Relaxed structures from a DFT study of MoCl2 adsorbed on Si-terminated hexagonal MoSi2(10-11)

They can include metastable forms and reference structures, such as a clean host or a free molecule. Learned potentials proposed many of the starting structures, and made any amorphous part.

A slab (Cl2Mo19Si42), relaxed in rev-vdW-DF2 with the first 27 atoms held:
63
Lattice="10.3614 0 0 -1.1248 10.3002 0 0 0 22.5" pbc="T T F"
Si 4.466 0.665 6
Si 9.451 2.389 6.018
Si 7.545 4.098 6
Si 2.169 5.822 6.018
Si 0.262 7.532 6
Si 5.248 9.255 6.018
Si 1.502 1.751 6.596
Si 4.58 5.184 6.596
Si 7.659 8.617 6.596
Si 7.383 1.099 7.139
Mo 5.476 2.832 7.148
Si 0.1 4.532 7.139
Mo 8.555 6.265 7.148
Si 3.179 7.965 7.139
Mo 1.273 9.699 7.148
Mo 9.818 0.487 7.717
Mo 2.536 3.92 7.717
Mo 5.614 7.354 7.717
Si 3.408 1.566 8.296
Mo 8.417 3.292 8.287
Si 6.487 4.999 8.296
Mo 1.134 6.726 8.287
Si -0.796 8.433 8.296
Mo 4.213 10.159 8.287
Si 0.491 2.657 8.839
Si 3.57 6.09 8.839
Si 6.649 9.524 8.839
Si 1.397 0.368 9.368
Si 6.37 2.109 9.434
Si 4.475 3.807 9.371
Si 9.436 5.559 9.416
Si 7.543 7.239 9.378
Si 2.16 8.954 9.425
Si 8.75 1.48 10.101
Si 1.473 4.91 10.073
Si 4.574 8.339 10.078
Si 4.305 0.829 10.543
Mo 2.327 2.55 10.529
Mo 5.435 5.985 10.457
Mo 8.498 9.432 10.476
Si 7.351 4.243 10.622
Si 0.083 7.696 10.608
Mo 9.772 3.642 11.068
Mo 6.725 0.163 11.189
Mo 2.519 7.038 11.19
Mo 5.264 3.066 11.618
Mo 8.34 6.499 11.619
Mo 1.076 9.896 11.597
Si 0.344 1.28 11.816
Si 3.375 4.678 11.812
Si 6.484 8.141 11.836
Si 0.378 5.796 12.247
Si 3.48 9.262 12.225
Si 7.66 2.372 12.355
Si 3.401 1.621 12.76
Si 6.327 5.168 12.822
Si 4.557 6.814 12.808
Si 9.37 8.605 12.817
Si 8.768 0.084 12.851
Si 1.231 3.444 12.871
Mo 9.669 2.287 13.92
Cl 8.785 4.168 14.917
Cl 0.305 1.083 15.585

A slab (Cl2Mo19Si42), relaxed in rev-vdW-DF2 with the first 27 atoms held:
63
Lattice="10.3614 0 0 -1.1248 10.3002 0 0 0 22.5" pbc="T T F"
Si 4.466 0.665 6
Si 9.451 2.389 6.018
Si 7.545 4.098 6
Si 2.169 5.822 6.018
Si 0.262 7.532 6
Si 5.248 9.255 6.018
Si 1.502 1.751 6.596
Si 4.58 5.184 6.596
Si 7.659 8.617 6.596
Si 7.383 1.099 7.139
Mo 5.476 2.832 7.148
Si 0.1 4.532 7.139
Mo 8.555 6.265 7.148
Si 3.179 7.965 7.139
Mo 1.273 9.699 7.148
Mo 9.818 0.487 7.717
Mo 2.536 3.92 7.717
Mo 5.614 7.354 7.717
Si 3.408 1.566 8.296
Mo 8.417 3.292 8.287
Si 6.487 4.999 8.296
Mo 1.134 6.726 8.287
Si -0.796 8.433 8.296
Mo 4.213 10.159 8.287
Si 0.491 2.657 8.839
Si 3.57 6.09 8.839
Si 6.649 9.524 8.839
Si 1.383 0.37 9.39
Si 6.37 2.114 9.432
Si 4.458 3.807 9.37
Si 9.414 5.512 9.421
Si 7.548 7.244 9.383
Si 2.18 8.978 9.403
Si 4.576 8.329 10.05
Si 8.788 1.48 10.085
Si 1.475 4.902 10.099
Mo 2.325 2.549 10.504
Mo 5.433 5.985 10.462
Si 0.107 7.67 10.5
Si 4.291 0.834 10.562
Si 7.353 4.253 10.604
Mo 8.496 9.411 10.558
Mo 6.706 0.171 11.137
Mo 2.522 7.053 11.151
Mo 9.757 3.601 11.312
Mo 5.238 3.074 11.601
Mo 8.34 6.491 11.636
Mo 1.129 9.849 11.592
Si 3.349 4.705 11.843
Si 6.434 8.117 11.8
Si 0.502 1.2 12
Si 3.527 9.251 12.207
Si 0.404 5.879 12.251
Si 7.483 2.409 12.394
Si -0.705 8.431 12.703
Si 8.701 0.326 12.753
Si 3.346 1.629 12.804
Si 6.283 5.189 12.819
Si 4.532 6.844 12.824
Si 1.636 3.345 12.955
Mo 9.605 2.651 13.588
Cl 7.652 9.752 14.698
Cl 9.355 3.767 15.574

A slab (Cl2Mo19Si42), relaxed in rev-vdW-DF2 with the first 27 atoms held:
63
Lattice="10.3614 0 0 -1.1248 10.3002 0 0 0 22.5" pbc="T T F"
Si 4.466 0.665 6
Si 9.451 2.389 6.018
Si 7.545 4.098 6
Si 2.169 5.822 6.018
Si 0.262 7.532 6
Si 5.248 9.255 6.018
Si 1.502 1.751 6.596
Si 4.58 5.184 6.596
Si 7.659 8.617 6.596
Si 7.383 1.099 7.139
Mo 5.476 2.832 7.148
Si 0.1 4.532 7.139
Mo 8.555 6.265 7.148
Si 3.179 7.965 7.139
Mo 1.273 9.699 7.148
Mo 9.818 0.487 7.717
Mo 2.536 3.92 7.717
Mo 5.614 7.354 7.717
Si 3.408 1.566 8.296
Mo 8.417 3.292 8.287
Si 6.487 4.999 8.296
Mo 1.134 6.726 8.287
Si -0.796 8.433 8.296
Mo 4.213 10.159 8.287
Si 0.491 2.657 8.839
Si 3.57 6.09 8.839
Si 6.649 9.524 8.839
Si 1.39 0.378 9.383
Si 6.384 2.111 9.403
Si 4.462 3.803 9.389
Si 9.449 5.547 9.432
Si 7.537 7.24 9.37
Si 2.131 8.946 9.422
Si 8.78 1.462 10.05
Si 1.505 4.913 10.084
Si 4.554 8.336 10.099
Si 4.311 0.803 10.5
Mo 5.404 5.982 10.504
Mo 8.512 9.418 10.462
Mo 2.339 2.544 10.557
Si 7.371 4.268 10.562
Si 0.071 7.687 10.604
Mo 9.785 3.604 11.137
Mo 6.725 0.187 11.15
Mo 2.476 7.034 11.311
Mo 5.333 2.982 11.591
Mo 8.317 6.508 11.601
Mo 1.058 9.925 11.636
Si 0.276 1.25 11.801
Si 6.428 8.139 11.843
Si 3.583 4.634 11.999
Si 7.731 2.384 12.208
Si 3.484 9.312 12.251
Si 0.201 5.844 12.395
Si 3.499 1.564 12.703
Si 1.419 3.76 12.752
Si 6.424 5.062 12.805
Si 9.362 8.622 12.819
Si 7.611 10.276 12.824
Si 4.715 6.78 12.955
Mo 2.324 6.081 13.588
Cl 1.5 2.896 14.701
Cl 2.081 7.195 15.576

A slab (Cl2Mo19Si42), relaxed in rev-vdW-DF2 with the first 27 atoms held:
63
Lattice="10.3614 0 0 -1.1248 10.3002 0 0 0 22.5" pbc="T T F"
Si 4.466 0.665 6
Si 9.451 2.389 6.018
Si 7.545 4.098 6
Si 2.169 5.822 6.018
Si 0.262 7.532 6
Si 5.248 9.255 6.018
Si 1.502 1.751 6.596
Si 4.58 5.184 6.596
Si 7.659 8.617 6.596
Si 7.383 1.099 7.139
Mo 5.476 2.832 7.148
Si 0.1 4.532 7.139
Mo 8.555 6.265 7.148
Si 3.179 7.965 7.139
Mo 1.273 9.699 7.148
Mo 9.818 0.487 7.717
Mo 2.536 3.92 7.717
Mo 5.614 7.354 7.717
Si 3.408 1.566 8.296
Mo 8.417 3.292 8.287
Si 6.487 4.999 8.296
Mo 1.134 6.726 8.287
Si -0.796 8.433 8.296
Mo 4.213 10.159 8.287
Si 0.491 2.657 8.839
Si 3.57 6.09 8.839
Si 6.649 9.524 8.839
Si 1.385 0.352 9.421
Si 6.356 2.099 9.402
Si 4.459 3.802 9.367
Si 9.457 5.557 9.402
Si 7.552 7.237 9.367
Si 2.158 8.95 9.416
Si 8.732 1.465 10.026
Si 4.555 8.326 10.022
Si 1.49 4.886 10.063
Si 7.357 4.262 10.54
Mo 5.431 5.987 10.482
Mo 8.541 9.422 10.543
Si 4.279 0.792 10.575
Mo 2.318 2.486 10.607
Si 0.082 7.696 10.637
Mo 6.702 0.182 11.123
Mo 9.748 3.671 11.071
Mo 2.522 7.018 11.149
Mo 5.32 3.061 11.576
Mo 8.314 6.46 11.6
Mo 1.15 9.895 11.702
Si 0.213 1.347 11.751
Si 6.319 8.099 11.813
Si 3.377 4.655 11.864
Si 7.71 2.423 12.216
Si 0.377 5.773 12.216
Si 3.555 9.155 12.201
Si 8.632 0.111 12.829
Si 6.313 5.143 12.812
Si 3.703 1.861 12.917
Si 1.388 3.534 12.885
Si 4.536 6.819 12.885
Si 8.594 8.381 13.026
Mo 1.593 1.271 13.727
Cl 0.326 8.955 13.908
Cl 0.961 1.339 15.942

A slab (Cl2Mo19Si42), relaxed in rev-vdW-DF2 with the first 27 atoms held:
63
Lattice="10.3614 0 0 -1.1248 10.3002 0 0 0 22.5" pbc="T T F"
Si 4.466 0.665 6
Si 9.451 2.389 6.018
Si 7.545 4.098 6
Si 2.169 5.822 6.018
Si 0.262 7.532 6
Si 5.248 9.255 6.018
Si 1.502 1.751 6.596
Si 4.58 5.184 6.596
Si 7.659 8.617 6.596
Si 7.383 1.099 7.139
Mo 5.476 2.832 7.148
Si 0.1 4.532 7.139
Mo 8.555 6.265 7.148
Si 3.179 7.965 7.139
Mo 1.273 9.699 7.148
Mo 9.818 0.487 7.717
Mo 2.536 3.92 7.717
Mo 5.614 7.354 7.717
Si 3.408 1.566 8.296
Mo 8.417 3.292 8.287
Si 6.487 4.999 8.296
Mo 1.134 6.726 8.287
Si -0.796 8.433 8.296
Mo 4.213 10.159 8.287
Si 0.491 2.657 8.839
Si 3.57 6.09 8.839
Si 6.649 9.524 8.839
Si 1.402 0.37 9.384
Si 6.363 2.096 9.418
Si 4.471 3.78 9.395
Si 9.43 5.551 9.41
Si 7.545 7.243 9.368
Si 2.176 8.959 9.405
Si 8.755 1.466 10.015
Si 1.468 4.895 10.074
Si 4.577 8.332 10.067
Mo 5.419 5.965 10.485
Mo 8.515 9.429 10.489
Si 4.276 0.817 10.63
Mo 2.385 2.539 10.601
Si 7.345 4.263 10.596
Si 0.063 7.668 10.552
Mo 6.736 0.155 11.121
Mo 9.759 3.65 11.073
Mo 2.499 7.065 11.145
Mo 8.33 6.499 11.606
Mo 1.036 9.818 11.599
Mo 5.391 3.028 11.696
Si 3.415 4.75 11.682
Si 0.198 1.278 11.839
Si 6.479 8.146 11.854
Si 7.797 2.355 12.202
Si 0.353 5.888 12.25
Si 3.462 9.232 12.207
Si 6.34 5.221 12.838
Si 4.548 6.87 12.836
Si 9.332 8.558 12.81
Si 8.749 0.045 12.89
Si 1.023 3.466 12.887
Si 2.276 1.358 13.143
Mo 3.292 3.485 13.727
Cl 5.08 1.921 13.902
Cl 3.126 4.459 15.774

A slab (Cl2Mo19Si42), relaxed in rev-vdW-DF2 with the first 27 atoms held:
63
Lattice="10.3614 0 0 -1.1248 10.3002 0 0 0 22.5" pbc="T T F"
Si 4.466 0.665 6
Si 9.451 2.389 6.018
Si 7.545 4.098 6
Si 2.169 5.822 6.018
Si 0.262 7.532 6
Si 5.248 9.255 6.018
Si 1.502 1.751 6.596
Si 4.58 5.184 6.596
Si 7.659 8.617 6.596
Si 7.383 1.099 7.139
Mo 5.476 2.832 7.148
Si 0.1 4.532 7.139
Mo 8.555 6.265 7.148
Si 3.179 7.965 7.139
Mo 1.273 9.699 7.148
Mo 9.818 0.487 7.717
Mo 2.536 3.92 7.717
Mo 5.614 7.354 7.717
Si 3.408 1.566 8.296
Mo 8.417 3.292 8.287
Si 6.487 4.999 8.296
Mo 1.134 6.726 8.287
Si -0.796 8.433 8.296
Mo 4.213 10.159 8.287
Si 0.491 2.657 8.839
Si 3.57 6.09 8.839
Si 6.649 9.524 8.839
Si 1.381 0.369 9.37
Si 6.369 2.103 9.386
Si 4.466 3.815 9.377
Si 9.463 5.504 9.404
Si 7.554 7.222 9.399
Si 2.157 8.964 9.412
Si 8.775 1.47 10.059
Si 1.51 4.904 10.073
Si 4.532 8.328 10.064
Si 4.233 0.8 10.538
Mo 2.341 2.549 10.483
Si 7.368 4.235 10.546
Si 0.115 7.652 10.502
Mo 5.481 5.996 10.552
Mo 8.484 9.38 10.558
Mo 6.652 0.243 11.111
Mo 9.789 3.623 11.166
Mo 2.536 7.047 11.209
Mo 5.237 2.966 11.58
Mo 1.065 9.886 11.6
Mo 8.371 6.45 11.691
Si 6.436 8.242 11.663
Si 0.354 1.268 11.884
Si 3.336 4.639 11.855
Si 7.676 2.417 12.249
Si 0.424 5.781 12.246
Si 3.453 9.34 12.259
Si 8.645 0.191 12.692
Si -0.635 8.358 12.72
Si 3.189 1.694 12.817
Si 1.489 3.429 12.89
Si 6.092 4.726 12.914
Si 4.381 6.966 12.897
Mo 6.656 6.828 13.667
Cl 7.424 9.598 14.629
Cl 7.419 6.489 15.802
